Relaxed crystal structures

Cu16Zn8Sn8OTe7Se24 (Cm), relaxed in HSEsol:
{"group": "Cm", "cell": {"a": 16.193, "b": 16.092, "c": 11.525, "beta": 89.87}, "sites": [["Cu", "4b", 0.0037, 0.1175, -0.0003], ["Cu", "4b", 0.5, 0.1179, 0], ["Cu", "4b", 0.2519, 0.1047, 0.0322], ["Cu", "4b", 0.7521, 0.1355, 0.0074], ["Cu", "4b", 0.2489, 0.1185, 0.5026], ["Cu", "4b", 0.7512, 0.1172, 0.5002], ["Cu", "4b", 0.0041, 0.1322, 0.5013], ["Cu", "4b", 0.4981, 0.1325, 0.4996], ["Zn", "2a", 0.148, 0, 0.2407], ["Zn", "2a", 0.6169, 0, 0.2609], ["Zn", "2a", 0.3717, 0, 0.7642], ["Zn", "2a", 0.8722, 0, 0.7645], ["Zn", "4b", 0.3708, 0.2504, 0.2621], ["Zn", "4b", 0.1231, 0.2482, 0.769], ["Sn", "2a", 0.3634, 0, 0.2479], ["Sn", "2a", 0.8873, 0, 0.2587], ["Sn", "2a", 0.131, 0, 0.7628], ["Sn", "2a", 0.6299, 0, 0.7606], ["Sn", "4b", 0.1302, 0.2493, 0.26], ["Sn", "4b", 0.3783, 0.2479, 0.7641], ["O", "2a", 0.2572, 0, 0.1559], ["Te", "2a", 0.7486, 0, 0.123], ["Te", "2a", 0.4959, 0, 0.6201], ["Te", "2a", 0.9976, 0, 0.6223], ["Te", "4b", 0.4965, 0.2502, 0.1202], ["Te", "4b", 0.2457, 0.2505, 0.6213], ["Se", "2a", 0.0151, 0, 0.1271], ["Se", "2a", 0.4959, 0, 0.1271], ["Se", "2a", 0.2553, 0, 0.629], ["Se", "2a", 0.7557, 0, 0.6295], ["Se", "4b", 0.2548, 0.241, 0.127], ["Se", "4b", 0.0052, 0.2505, 0.6324], ["Se", "4b", 0.8776, 0.1275, 0.3903], ["Se", "4b", 0.3716, 0.1251, 0.3847], ["Se", "4b", 0.1281, 0.118, 0.3823], ["Se", "4b", 0.6248, 0.1225, 0.3897], ["Se", "4b", 0.1335, 0.124, 0.8988], ["Se", "4b", 0.6268, 0.1272, 0.8932], ["Se", "4b", 0.3719, 0.1194, 0.8965], ["Se", "4b", 0.8765, 0.1231, 0.8926]]}

Cu16Zn8InSn7HTe7Se24 (Cm), relaxed in HSEsol:
{"group": "Cm", "cell": {"a": 16.352, "b": 16.026, "c": 11.524, "beta": 90.37}, "sites": [["Cu", "4b", 0.0027, 0.119, 0.0001], ["Cu", "4b", 0.502, 0.1187, 0], ["Cu", "4b", 0.256, 0.0914, 0.0288], ["Cu", "4b", 0.7507, 0.1395, 0.0105], ["Cu", "4b", 0.2519, 0.1174, 0.5034], ["Cu", "4b", 0.7479, 0.1185, 0.5036], ["Cu", "4b", -0.0025, 0.1337, 0.5069], ["Cu", "4b", 0.4952, 0.1331, 0.4971], ["Zn", "2a", 0.0929, 0, 0.2892], ["Zn", "2a", 0.6148, 0, 0.263], ["Zn", "2a", 0.372, 0, 0.7631], ["Zn", "2a", 0.8682, 0, 0.7677], ["Zn", "4b", 0.3668, 0.248, 0.2651], ["Zn", "4b", 0.1219, 0.2466, 0.7708], ["In", "2a", 0.3708, 0, 0.2387], ["Sn", "2a", 0.8739, 0, 0.2624], ["Sn", "2a", 0.1292, 0, 0.7638], ["Sn", "2a", 0.6278, 0, 0.7615], ["Sn", "4b", 0.1269, 0.249, 0.2584], ["Sn", "4b", 0.3769, 0.2478, 0.7661], ["H", "2a", 0.2766, 0, 0.1054], ["Te", "2a", 0.7416, 0, 0.1211], ["Te", "2a", 0.4949, 0, 0.6189], ["Te", "2a", 0.9937, 0, 0.6268], ["Te", "4b", 0.4922, 0.2503, 0.1225], ["Te", "4b", 0.2438, 0.249, 0.6248], ["Se", "2a", 0.0001, 0, 0.1309], ["Se", "2a", 0.5035, 0, 0.1242], ["Se", "2a", 0.2531, 0, 0.6322], ["Se", "2a", 0.7527, 0, 0.6315], ["Se", "4b", 0.2511, 0.2337, 0.1273], ["Se", "4b", 0.0027, 0.2515, 0.6363], ["Se", "4b", 0.8724, 0.1283, 0.3927], ["Se", "4b", 0.37, 0.124, 0.3836], ["Se", "4b", 0.1234, 0.1237, 0.3969], ["Se", "4b", 0.6229, 0.1239, 0.3912], ["Se", "4b", 0.1324, 0.1223, 0.9036], ["Se", "4b", 0.6268, 0.1286, 0.8932], ["Se", "4b", 0.3736, 0.1187, 0.8974], ["Se", "4b", 0.8741, 0.1233, 0.8961]]}

Cu16Zn8InSn7Te7Se24Cl (Cm), relaxed in HSEsol:
{"group": "Cm", "cell": {"a": 16.333, "b": 16.181, "c": 11.611, "beta": 89.85}, "sites": [["Cu", "4b", 0.0014, 0.1174, 0.0002], ["Cu", "4b", 0.5037, 0.1183, -0.0003], ["Cu", "4b", 0.2526, 0.1472, -0.0196], ["Cu", "4b", 0.753, 0.1339, 0.0012], ["Cu", "4b", 0.2523, 0.1195, 0.5008], ["Cu", "4b", 0.7521, 0.1175, 0.4976], ["Cu", "4b", 0.0031, 0.1321, 0.4988], ["Cu", "4b", 0.5018, 0.1327, 0.4976], ["Zn", "2a", 0.125, 0, 0.2619], ["Zn", "2a", 0.6205, 0, 0.2551], ["Zn", "2a", 0.3737, 0, 0.7573], ["Zn", "2a", 0.873, 0, 0.7601], ["Zn", "4b", 0.3747, 0.2492, 0.263], ["Zn", "4b", 0.123, 0.2504, 0.7617], ["In", "2a", 0.3853, 0, 0.2655], ["Sn", "2a", 0.8832, 0, 0.2571], ["Sn", "2a", 0.1325, 0, 0.7557], ["Sn", "2a", 0.632, 0, 0.7575], ["Sn", "4b", 0.1312, 0.2501, 0.2565], ["Sn", "4b", 0.3814, 0.2503, 0.7567], ["Cl", "2a", 0.2495, 0, 0.1517], ["Te", "2a", 0.7496, 0, 0.1177], ["Te", "2a", 0.4995, 0, 0.6168], ["Te", "2a", 0.9984, 0, 0.6184], ["Te", "4b", 0.498, 0.2503, 0.1177], ["Te", "4b", 0.2472, 0.2512, 0.6194], ["Se", "2a", 0.0099, 0, 0.127], ["Se", "2a", 0.5042, 0, 0.1231], ["Se", "2a", 0.257, 0, 0.6248], ["Se", "2a", 0.7568, 0, 0.6261], ["Se", "4b", 0.2577, 0.2475, 0.1281], ["Se", "4b", 0.0071, 0.2499, 0.627], ["Se", "4b", 0.8779, 0.1268, 0.3876], ["Se", "4b", 0.376, 0.1299, 0.3894], ["Se", "4b", 0.1282, 0.1226, 0.387], ["Se", "4b", 0.6272, 0.1223, 0.3858], ["Se", "4b", 0.1263, 0.1262, 0.8883], ["Se", "4b", 0.6282, 0.1273, 0.8883], ["Se", "4b", 0.3789, 0.1217, 0.8868], ["Se", "4b", 0.8772, 0.1227, 0.8878]]}

LiCu15Zn8Sn8OTe7Se24 (P1), relaxed in HSEsol:
{"group": "P1", "cell": {"a": 11.429, "b": 11.427, "c": 11.625, "alpha": 90.11, "beta": 89.59, "gamma": 89.78}, "sites": [["Li", "1a", 0.3417, 0.1602, 0.0565], ["Cu", "1a", 0.0966, 0.4037, -0.0255], ["Cu", "1a", 0.8851, 0.1155, 0.0075], ["Cu", "1a", 0.1221, 0.8892, 0.0001], ["Cu", "1a", 0.3827, 0.6173, 0.0061], ["Cu", "1a", 0.617, 0.3814, -0.0003], ["Cu", "1a", 0.6155, 0.8868, 0.0072], ["Cu", "1a", 0.8858, 0.6198, 0.0048], ["Cu", "1a", 0.1298, 0.3696, 0.5044], ["Cu", "1a", 0.371, 0.1294, 0.5059], ["Cu", "1a", 0.6354, 0.8675, 0.5], ["Cu", "1a", 0.8679, 0.6349, 0.5001], ["Cu", "1a", 0.8722, 0.1355, 0.5003], ["Cu", "1a", 0.1349, 0.8704, 0.5011], ["Cu", "1a", 0.3672, 0.6315, 0.5001], ["Cu", "1a", 0.6337, 0.3687, 0.5014], ["Zn", "1a", 0.1522, 0.1475, 0.2551], ["Zn", "1a", 0.6178, 0.6156, 0.2591], ["Zn", "1a", 0.3744, 0.3707, 0.7606], ["Zn", "1a", 0.8716, 0.8732, 0.7651], ["Zn", "1a", 0.125, 0.623, 0.2632], ["Zn", "1a", 0.6227, 0.1189, 0.2643], ["Zn", "1a", 0.8687, 0.3731, 0.7636], ["Zn", "1a", 0.3712, 0.8747, 0.7687], ["Sn", "1a", 0.368, 0.3608, 0.2604], ["Sn", "1a", 0.8886, 0.8864, 0.258], ["Sn", "1a", 0.131, 0.1296, 0.7586], ["Sn", "1a", 0.6296, 0.6315, 0.762], ["Sn", "1a", 0.8807, 0.3787, 0.2593], ["Sn", "1a", 0.3824, 0.8802, 0.2623], ["Sn", "1a", 0.1293, 0.6329, 0.7591], ["Sn", "1a", 0.6283, 0.1306, 0.7633], ["O", "1a", 0.2727, 0.2422, 0.1818], ["Te", "1a", 0.7481, 0.7501, 0.1223], ["Te", "1a", 0.4976, 0.4987, 0.6199], ["Te", "1a", 0.996, 0.9968, 0.6204], ["Te", "1a", 0.247, 0.7497, 0.121], ["Te", "1a", 0.7457, 0.2466, 0.1205], ["Te", "1a", 0.9941, 0.4989, 0.6214], ["Te", "1a", 0.4987, 0.9939, 0.623], ["Se", "1a", 0.019, 0.0169, 0.1322], ["Se", "1a", 0.4944, 0.4924, 0.1304], ["Se", "1a", 0.255, 0.2562, 0.6275], ["Se", "1a", 0.7558, 0.7563, 0.6307], ["Se", "1a", 0.0093, 0.5038, 0.1298], ["Se", "1a", 0.4987, 0.0117, 0.1305], ["Se", "1a", 0.7544, 0.2551, 0.6293], ["Se", "1a", 0.2569, 0.7578, 0.6293], ["Se", "1a", 0.7518, 0.0038, 0.3899], ["Se", "1a", 0.0049, 0.7496, 0.3892], ["Se", "1a", 0.2471, 0.4988, 0.3879], ["Se", "1a", 0.5038, 0.2458, 0.3921], ["Se", "1a", 0.0086, 0.2488, 0.3849], ["Se", "1a", 0.2498, 0.0061, 0.3889], ["Se", "1a", 0.5046, 0.746, 0.3893], ["Se", "1a", 0.7485, 0.5035, 0.3882], ["Se", "1a", -0.0049, 0.2506, 0.8886], ["Se", "1a", 0.2563, 0.0096, 0.8938], ["Se", "1a", 0.4974, 0.7535, 0.8942], ["Se", "1a", 0.7527, 0.5007, 0.8927], ["Se", "1a", 0.255, 0.5003, 0.8874], ["Se", "1a", 0.4935, 0.2536, 0.8916], ["Se", "1a", 0.7525, -0.0004, 0.893], ["Se", "1a", -0.0001, 0.7564, 0.8922]]}

NaCu15Zn8Sn8OTe7Se24 (P1), relaxed in HSEsol:
{"group": "P1", "cell": {"a": 11.43, "b": 11.437, "c": 11.696, "alpha": 89.94, "beta": 89.66, "gamma": 89.77}, "sites": [["Na", "1a", 0.3331, 0.1657, 0.0423], ["Cu", "1a", 0.0972, 0.4029, -0.0269], ["Cu", "1a", 0.8859, 0.1151, 0.008], ["Cu", "1a", 0.1186, 0.8889, 0.0028], ["Cu", "1a", 0.3824, 0.6169, 0.0065], ["Cu", "1a", 0.6175, 0.3826, 0.0028], ["Cu", "1a", 0.6178, 0.884, 0.0063], ["Cu", "1a", 0.8878, 0.6173, 0.0058], ["Cu", "1a", 0.129, 0.3716, 0.5062], ["Cu", "1a", 0.3721, 0.129, 0.506], ["Cu", "1a", 0.6361, 0.8663, 0.5], ["Cu", "1a", 0.8677, 0.6349, 0.5], ["Cu", "1a", 0.8699, 0.1345, 0.5], ["Cu", "1a", 0.1342, 0.8697, 0.5], ["Cu", "1a", 0.3683, 0.6335, 0.5015], ["Cu", "1a", 0.6353, 0.3688, 0.5015], ["Zn", "1a", 0.1492, 0.1501, 0.2647], ["Zn", "1a", 0.6177, 0.6154, 0.2587], ["Zn", "1a", 0.3748, 0.3721, 0.7565], ["Zn", "1a", 0.872, 0.8721, 0.7656], ["Zn", "1a", 0.1251, 0.6237, 0.2628], ["Zn", "1a", 0.6228, 0.1191, 0.265], ["Zn", "1a", 0.8693, 0.3725, 0.765], ["Zn", "1a", 0.3731, 0.8705, 0.7645], ["Sn", "1a", 0.3659, 0.3652, 0.2683], ["Sn", "1a", 0.8882, 0.8862, 0.2576], ["Sn", "1a", 0.1291, 0.1276, 0.7539], ["Sn", "1a", 0.6307, 0.6303, 0.7627], ["Sn", "1a", 0.8807, 0.3789, 0.2593], ["Sn", "1a", 0.3834, 0.8793, 0.2628], ["Sn", "1a", 0.1293, 0.633, 0.7597], ["Sn", "1a", 0.6315, 0.1295, 0.7608], ["O", "1a", 0.2623, 0.2529, 0.1962], ["Te", "1a", 0.7501, 0.748, 0.1221], ["Te", "1a", 0.4996, 0.4999, 0.6185], ["Te", "1a", 0.9936, 0.9948, 0.6179], ["Te", "1a", 0.2475, 0.7502, 0.121], ["Te", "1a", 0.7464, 0.2461, 0.121], ["Te", "1a", 0.9933, 0.4995, 0.6234], ["Te", "1a", 0.5004, 0.9933, 0.6224], ["Se", "1a", 0.0196, 0.0184, 0.135], ["Se", "1a", 0.4926, 0.4916, 0.1326], ["Se", "1a", 0.255, 0.2555, 0.626], ["Se", "1a", 0.7563, 0.7555, 0.6315], ["Se", "1a", 0.012, 0.5014, 0.1299], ["Se", "1a", 0.5035, 0.0075, 0.1328], ["Se", "1a", 0.7566, 0.2555, 0.6289], ["Se", "1a", 0.2559, 0.7567, 0.6281], ["Se", "1a", 0.7516, 0.0027, 0.3895], ["Se", "1a", 0.0045, 0.7491, 0.3883], ["Se", "1a", 0.2456, 0.5037, 0.3926], ["Se", "1a", 0.5049, 0.2462, 0.3933], ["Se", "1a", 0.0053, 0.251, 0.3895], ["Se", "1a", 0.2514, 0.0046, 0.39], ["Se", "1a", 0.5056, 0.7452, 0.3893], ["Se", "1a", 0.749, 0.5038, 0.3874], ["Se", "1a", -0.0029, 0.2485, 0.8879], ["Se", "1a", 0.2505, 0.9997, 0.884], ["Se", "1a", 0.4981, 0.7521, 0.8936], ["Se", "1a", 0.7537, 0.4999, 0.8939], ["Se", "1a", 0.2561, 0.4995, 0.8864], ["Se", "1a", 0.5005, 0.2584, 0.8839], ["Se", "1a", 0.7538, -0.0009, 0.8929], ["Se", "1a", -0.0004, 0.755, 0.8929]]}

Cu16Zn8Sn8OTe7Se24 (P1), relaxed in HSEsol:
{"group": "P1", "cell": {"a": 11.435, "b": 11.432, "c": 11.574, "alpha": 90.2, "beta": 89.54, "gamma": 89.78}, "sites": [["Cu", "1a", 0.3331, 0.1657, 0.0423], ["Cu", "1a", 0.0715, 0.4213, -0.024], ["Cu", "1a", 0.8589, 0.1338, 0.0068], ["Cu", "1a", 0.0972, 0.9064, -0.0011], ["Cu", "1a", 0.3574, 0.6358, 0.0054], ["Cu", "1a", 0.5922, 0.4001, -0.0015], ["Cu", "1a", 0.5907, 0.9043, 0.0065], ["Cu", "1a", 0.8601, 0.6383, 0.0041], ["Cu", "1a", 0.1051, 0.3862, 0.5019], ["Cu", "1a", 0.3448, 0.1479, 0.505], ["Cu", "1a", 0.6092, 0.8864, 0.5], ["Cu", "1a", 0.8427, 0.6527, 0.4997], ["Cu", "1a", 0.8481, 0.154, 0.5003], ["Cu", "1a", 0.1103, 0.8892, 0.501], ["Cu", "1a", 0.3416, 0.6484, 0.4995], ["Cu", "1a", 0.6072, 0.3861, 0.5007], ["Zn", "1a", 0.1292, 0.1628, 0.2471], ["Zn", "1a", 0.5925, 0.6336, 0.2598], ["Zn", "1a", 0.3473, 0.3884, 0.7629], ["Zn", "1a", 0.8461, 0.8918, 0.764], ["Zn", "1a", 0.1, 0.6404, 0.2638], ["Zn", "1a", 0.5977, 0.1374, 0.2638], ["Zn", "1a", 0.8433, 0.3913, 0.762], ["Zn", "1a", 0.3453, 0.8951, 0.7709], ["Sn", "1a", 0.3439, 0.3765, 0.2541], ["Sn", "1a", 0.8632, 0.9043, 0.258], ["Sn", "1a", 0.1064, 0.1492, 0.7612], ["Sn", "1a", 0.6036, 0.6498, 0.7609], ["Sn", "1a", 0.8557, 0.3963, 0.2595], ["Sn", "1a", 0.3566, 0.8984, 0.2616], ["Sn", "1a", 0.1038, 0.6508, 0.7581], ["Sn", "1a", 0.6006, 0.1493, 0.7651], ["O", "1a", 0.2495, 0.2579, 0.1732], ["Te", "1a", 0.7223, 0.7681, 0.1225], ["Te", "1a", 0.4709, 0.5153, 0.6206], ["Te", "1a", 0.9723, 1.0161, 0.6214], ["Te", "1a", 0.2212, 0.7674, 0.1207], ["Te", "1a", 0.7201, 0.2652, 0.12], ["Te", "1a", 0.9696, 0.5162, 0.6195], ["Te", "1a", 0.472, 1.0128, 0.6232], ["Se", "1a", -0.0076, 0.0337, 0.13], ["Se", "1a", 0.4703, 0.5119, 0.1286], ["Se", "1a", 0.2294, 0.2746, 0.628], ["Se", "1a", 0.7301, 0.7746, 0.6296], ["Se", "1a", -0.0171, 0.5229, 0.13], ["Se", "1a", 0.4734, 0.03, 0.1289], ["Se", "1a", 0.7272, 0.2727, 0.6294], ["Se", "1a", 0.2322, 0.7768, 0.6298], ["Se", "1a", 0.7265, 0.0223, 0.3901], ["Se", "1a", -0.0201, 0.768, 0.3896], ["Se", "1a", 0.2232, 0.5142, 0.3848], ["Se", "1a", 0.4773, 0.2636, 0.3902], ["Se", "1a", -0.0149, 0.2649, 0.3817], ["Se", "1a", 0.2238, 0.0253, 0.387], ["Se", "1a", 0.4786, 0.7645, 0.3893], ["Se", "1a", 0.7228, 0.5211, 0.3886], ["Se", "1a", -0.0315, 0.2701, 0.889], ["Se", "1a", 0.2327, 1.0322, 0.8999], ["Se", "1a", 0.4718, 0.772, 0.8939], ["Se", "1a", 0.7273, 0.5192, 0.8913], ["Se", "1a", 0.2284, 0.5191, 0.8881], ["Se", "1a", 0.464, 0.2705, 0.8971], ["Se", "1a", 0.7266, 0.0178, 0.8926], ["Se", "1a", -0.0258, 0.7748, 0.8912]]}

Cu16Zn8Sn7GeTe7Se24S (Cm), relaxed in HSEsol:
{"group": "Cm", "cell": {"a": 16.248, "b": 16.113, "c": 11.528, "beta": 89.83}, "sites": [["Cu", "4b", 0.002, 0.1176, 0], ["Cu", "4b", 0.4984, 0.1162, 0.0032], ["Cu", "4b", 0.2523, 0.1147, 0.0218], ["Cu", "4b", 0.7501, 0.1333, 0.0039], ["Cu", "4b", 0.2505, 0.1167, 0.4988], ["Cu", "4b", 0.7502, 0.118, 0.5007], ["Cu", "4b", 0.0009, 0.1328, 0.5017], ["Cu", "4b", 0.4966, 0.131, 0.497], ["Zn", "2a", 0.1337, 0, 0.2543], ["Zn", "2a", 0.6158, 0, 0.2625], ["Zn", "2a", 0.3707, 0, 0.7633], ["Zn", "2a", 0.871, 0, 0.7634], ["Zn", "4b", 0.3702, 0.248, 0.2611], ["Zn", "4b", 0.1218, 0.2488, 0.7657], ["Ge", "2a", 0.3725, 0, 0.2544], ["Sn", "2a", 0.8825, 0, 0.259], ["Sn", "2a", 0.1299, 0, 0.7618], ["Sn", "2a", 0.6288, 0, 0.7598], ["Sn", "4b", 0.1293, 0.2498, 0.2593], ["Sn", "4b", 0.3784, 0.2486, 0.7617], ["S", "2a", 0.2581, 0, 0.1406], ["Te", "2a", 0.7454, 0, 0.1224], ["Te", "2a", 0.4951, 0, 0.6199], ["Te", "2a", 0.9965, 0, 0.6213], ["Te", "4b", 0.4959, 0.25, 0.1198], ["Te", "4b", 0.2459, 0.249, 0.6194], ["Se", "2a", 0.0098, 0, 0.1281], ["Se", "2a", 0.4925, 0, 0.1352], ["Se", "2a", 0.2544, 0, 0.6289], ["Se", "2a", 0.7545, 0, 0.6288], ["Se", "4b", 0.2539, 0.2457, 0.1269], ["Se", "4b", 0.0042, 0.2515, 0.6296], ["Se", "4b", 0.8756, 0.1286, 0.3894], ["Se", "4b", 0.3725, 0.1189, 0.3794], ["Se", "4b", 0.1257, 0.1209, 0.3868], ["Se", "4b", 0.6242, 0.1227, 0.39], ["Se", "4b", 0.1303, 0.1255, 0.8958], ["Se", "4b", 0.6244, 0.127, 0.8922], ["Se", "4b", 0.373, 0.1207, 0.8933], ["Se", "4b", 0.8753, 0.1229, 0.8913]]}

Cu16Zn7InSn8PTe7Se24 (Cm), relaxed in HSEsol:
{"group": "Cm", "cell": {"a": 16.349, "b": 16.217, "c": 11.567, "beta": 89.81}, "sites": [["Cu", "4b", 0.002, 0.1177, 0], ["Cu", "4b", 0.4996, 0.1198, -0.0028], ["Cu", "4b", 0.2508, 0.1182, 0.0192], ["Cu", "4b", 0.7511, 0.1349, -0.0008], ["Cu", "4b", 0.2508, 0.1174, 0.4997], ["Cu", "4b", 0.7532, 0.1186, 0.5036], ["Cu", "4b", 0.0022, 0.1317, 0.5011], ["Cu", "4b", 0.4972, 0.1321, 0.5021], ["Zn", "2a", 0.1372, 0, 0.2471], ["In", "2a", 0.6185, 0, 0.2593], ["Zn", "2a", 0.3708, 0, 0.7645], ["Zn", "2a", 0.8727, 0, 0.7622], ["Zn", "4b", 0.3711, 0.2485, 0.2631], ["Zn", "4b", 0.1221, 0.2481, 0.764], ["Sn", "2a", 0.3619, 0, 0.2489], ["Sn", "2a", 0.8865, 0, 0.2612], ["Sn", "2a", 0.1309, 0, 0.7622], ["Sn", "2a", 0.6297, 0, 0.7591], ["Sn", "4b", 0.1308, 0.2451, 0.2572], ["Sn", "4b", 0.3798, 0.2486, 0.7601], ["P", "2a", 0.2459, 0, 0.1183], ["Te", "2a", 0.754, 0, 0.1148], ["Te", "2a", 0.496, 0, 0.6206], ["Te", "2a", 0.9982, 0, 0.6212], ["Te", "4b", 0.4966, 0.2501, 0.1202], ["Te", "4b", 0.2466, 0.2489, 0.6204], ["Se", "2a", 0.0089, 0, 0.1273], ["Se", "2a", 0.4948, 0, 0.1222], ["Se", "2a", 0.2551, 0, 0.6289], ["Se", "2a", 0.7554, 0, 0.6288], ["Se", "4b", 0.2556, 0.2481, 0.1271], ["Se", "4b", 0.0053, 0.2498, 0.6292], ["Se", "4b", 0.8767, 0.1276, 0.3897], ["Se", "4b", 0.3748, 0.1254, 0.3863], ["Se", "4b", 0.1263, 0.1196, 0.3874], ["Se", "4b", 0.6259, 0.1284, 0.3946], ["Se", "4b", 0.1287, 0.1267, 0.893], ["Se", "4b", 0.626, 0.1274, 0.8894], ["Se", "4b", 0.3729, 0.1224, 0.8921], ["Se", "4b", 0.8766, 0.1231, 0.8891]]}

Cu16Zn8Sn7AsPTe7Se24 (Cm), relaxed in HSEsol:
{"group": "Cm", "cell": {"a": 16.253, "b": 16.14, "c": 11.518, "beta": 89.88}, "sites": [["Cu", "4b", 0.002, 0.1173, 0], ["Cu", "4b", 0.4975, 0.1158, 0.0018], ["Cu", "4b", 0.2531, 0.1168, 0.0234], ["Cu", "4b", 0.7497, 0.1322, 0.001], ["Cu", "4b", 0.2499, 0.1163, 0.4963], ["Cu", "4b", 0.7498, 0.1179, 0.4999], ["Cu", "4b", 0.0003, 0.1324, 0.5005], ["Cu", "4b", 0.4963, 0.1304, 0.4955], ["Zn", "2a", 0.1389, 0, 0.2509], ["Zn", "2a", 0.6168, 0, 0.263], ["Zn", "2a", 0.3699, 0, 0.7635], ["Zn", "2a", 0.8712, 0, 0.7624], ["Zn", "4b", 0.3699, 0.2487, 0.2594], ["Zn", "4b", 0.1219, 0.2483, 0.7634], ["As", "2a", 0.3665, 0, 0.2459], ["Sn", "2a", 0.8826, 0, 0.2571], ["Sn", "2a", 0.1299, 0, 0.7623], ["Sn", "2a", 0.6284, 0, 0.7584], ["Sn", "4b", 0.1292, 0.2494, 0.259], ["Sn", "4b", 0.3793, 0.249, 0.7595], ["P", "2a", 0.2556, 0, 0.1281], ["Te", "2a", 0.7449, 0, 0.1209], ["Te", "2a", 0.4941, 0, 0.6194], ["Te", "2a", 0.9967, 0, 0.6207], ["Te", "4b", 0.4958, 0.2496, 0.1189], ["Te", "4b", 0.2466, 0.2486, 0.617], ["Se", "2a", 0.0099, 0, 0.1281], ["Se", "2a", 0.4919, 0, 0.135], ["Se", "2a", 0.2539, 0, 0.6282], ["Se", "2a", 0.7542, 0, 0.6279], ["Se", "4b", 0.2535, 0.2483, 0.1261], ["Se", "4b", 0.0045, 0.2515, 0.6268], ["Se", "4b", 0.875, 0.1283, 0.3883], ["Se", "4b", 0.3723, 0.1176, 0.3781], ["Se", "4b", 0.1246, 0.1209, 0.386], ["Se", "4b", 0.6239, 0.1227, 0.3891], ["Se", "4b", 0.1302, 0.1263, 0.895], ["Se", "4b", 0.6236, 0.127, 0.8905], ["Se", "4b", 0.3723, 0.1219, 0.8914], ["Se", "4b", 0.8756, 0.1229, 0.8897]]}

Cu16Zn8Sn8PTe7Se23Br (Cm), relaxed in HSEsol:
{"group": "Cm", "cell": {"a": 16.344, "b": 16.165, "c": 11.58, "beta": 89.86}, "sites": [["Cu", "4b", 0.002, 0.1189, 0], ["Cu", "4b", 0.5007, 0.1283, -0.019], ["Cu", "4b", 0.2497, 0.1191, 0.0194], ["Cu", "4b", 0.7528, 0.1327, 0.0013], ["Cu", "4b", 0.2496, 0.118, 0.4985], ["Cu", "4b", 0.7516, 0.1181, 0.4988], ["Cu", "4b", 0.0022, 0.132, 0.4992], ["Cu", "4b", 0.4996, 0.1319, 0.5009], ["Zn", "2a", 0.1352, 0, 0.2461], ["Zn", "2a", 0.6305, 0, 0.2701], ["Zn", "2a", 0.3702, 0, 0.7616], ["Zn", "2a", 0.8727, 0, 0.7609], ["Zn", "4b", 0.3702, 0.2496, 0.2615], ["Zn", "4b", 0.1224, 0.248, 0.762], ["Sn", "2a", 0.3538, 0, 0.2583], ["Sn", "2a", 0.8841, 0, 0.2571], ["Sn", "2a", 0.1302, 0, 0.7609], ["Sn", "2a", 0.6306, 0, 0.7553], ["Sn", "4b", 0.1308, 0.2491, 0.2578], ["Sn", "4b", 0.3794, 0.2491, 0.7587], ["P", "2a", 0.2453, 0, 0.1166], ["Te", "2a", 0.7485, 0, 0.1197], ["Te", "2a", 0.4956, 0, 0.6198], ["Te", "2a", 0.9978, 0, 0.6195], ["Te", "4b", 0.4964, 0.2485, 0.1203], ["Te", "4b", 0.2466, 0.2499, 0.6183], ["Se", "2a", 0.0083, 0, 0.1254], ["Br", "2a", 0.5004, 0, 0.1365], ["Se", "2a", 0.2541, 0, 0.6272], ["Se", "2a", 0.7563, 0, 0.6262], ["Se", "4b", 0.2551, 0.2485, 0.1262], ["Se", "4b", 0.0052, 0.2499, 0.6284], ["Se", "4b", 0.8767, 0.1273, 0.388], ["Se", "4b", 0.375, 0.1264, 0.3876], ["Se", "4b", 0.1259, 0.1208, 0.3848], ["Se", "4b", 0.6253, 0.1236, 0.39], ["Se", "4b", 0.1286, 0.1269, 0.892], ["Se", "4b", 0.6289, 0.1271, 0.8868], ["Se", "4b", 0.3713, 0.1218, 0.8903], ["Se", "4b", 0.8769, 0.1229, 0.8884]]}

Cu16Zn7InSn8NTe7Se24 (Cm), relaxed in HSEsol:
{"group": "Cm", "cell": {"a": 16.235, "b": 16.146, "c": 11.53, "beta": 89.95}, "sites": [["Cu", "4b", 0.002, 0.1177, 0], ["Cu", "4b", 0.4954, 0.1198, -0.0035], ["Cu", "4b", 0.2442, 0.0942, 0.0461], ["Cu", "4b", 0.7497, 0.1377, 0.0047], ["Cu", "4b", 0.247, 0.1177, 0.5016], ["Cu", "4b", 0.751, 0.118, 0.5042], ["Cu", "4b", 0.0011, 0.1322, 0.5028], ["Cu", "4b", 0.4937, 0.1327, 0.5031], ["Zn", "2a", 0.1475, 0, 0.2386], ["In", "2a", 0.6141, 0, 0.2587], ["Zn", "2a", 0.3686, 0, 0.7672], ["Zn", "2a", 0.8707, 0, 0.7652], ["Zn", "4b", 0.3673, 0.2488, 0.2625], ["Zn", "4b", 0.1216, 0.2471, 0.7698], ["Sn", "2a", 0.3532, 0, 0.2468], ["Sn", "2a", 0.8882, 0, 0.262], ["Sn", "2a", 0.1292, 0, 0.7649], ["Sn", "2a", 0.6273, 0, 0.7613], ["Sn", "4b", 0.1281, 0.2451, 0.2585], ["Sn", "4b", 0.377, 0.2471, 0.7641], ["N", "2a", 0.2501, 0, 0.151], ["Te", "2a", 0.7527, 0, 0.1166], ["Te", "2a", 0.493, 0, 0.6217], ["Te", "2a", 0.9958, 0, 0.6233], ["Te", "4b", 0.4935, 0.25, 0.1208], ["Te", "4b", 0.2441, 0.2493, 0.6221], ["Se", "2a", 0.0122, 0, 0.1277], ["Se", "2a", 0.4877, 0, 0.1218], ["Se", "2a", 0.2528, 0, 0.6299], ["Se", "2a", 0.7533, 0, 0.6308], ["Se", "4b", 0.2519, 0.2408, 0.1256], ["Se", "4b", 0.0038, 0.2499, 0.6332], ["Se", "4b", 0.8749, 0.128, 0.3905], ["Se", "4b", 0.3703, 0.1248, 0.3852], ["Se", "4b", 0.1244, 0.1173, 0.3847], ["Se", "4b", 0.6229, 0.128, 0.3956], ["Se", "4b", 0.1319, 0.1244, 0.9], ["Se", "4b", 0.6238, 0.1273, 0.8932], ["Se", "4b", 0.3664, 0.1208, 0.8972], ["Se", "4b", 0.8747, 0.1235, 0.892]]}
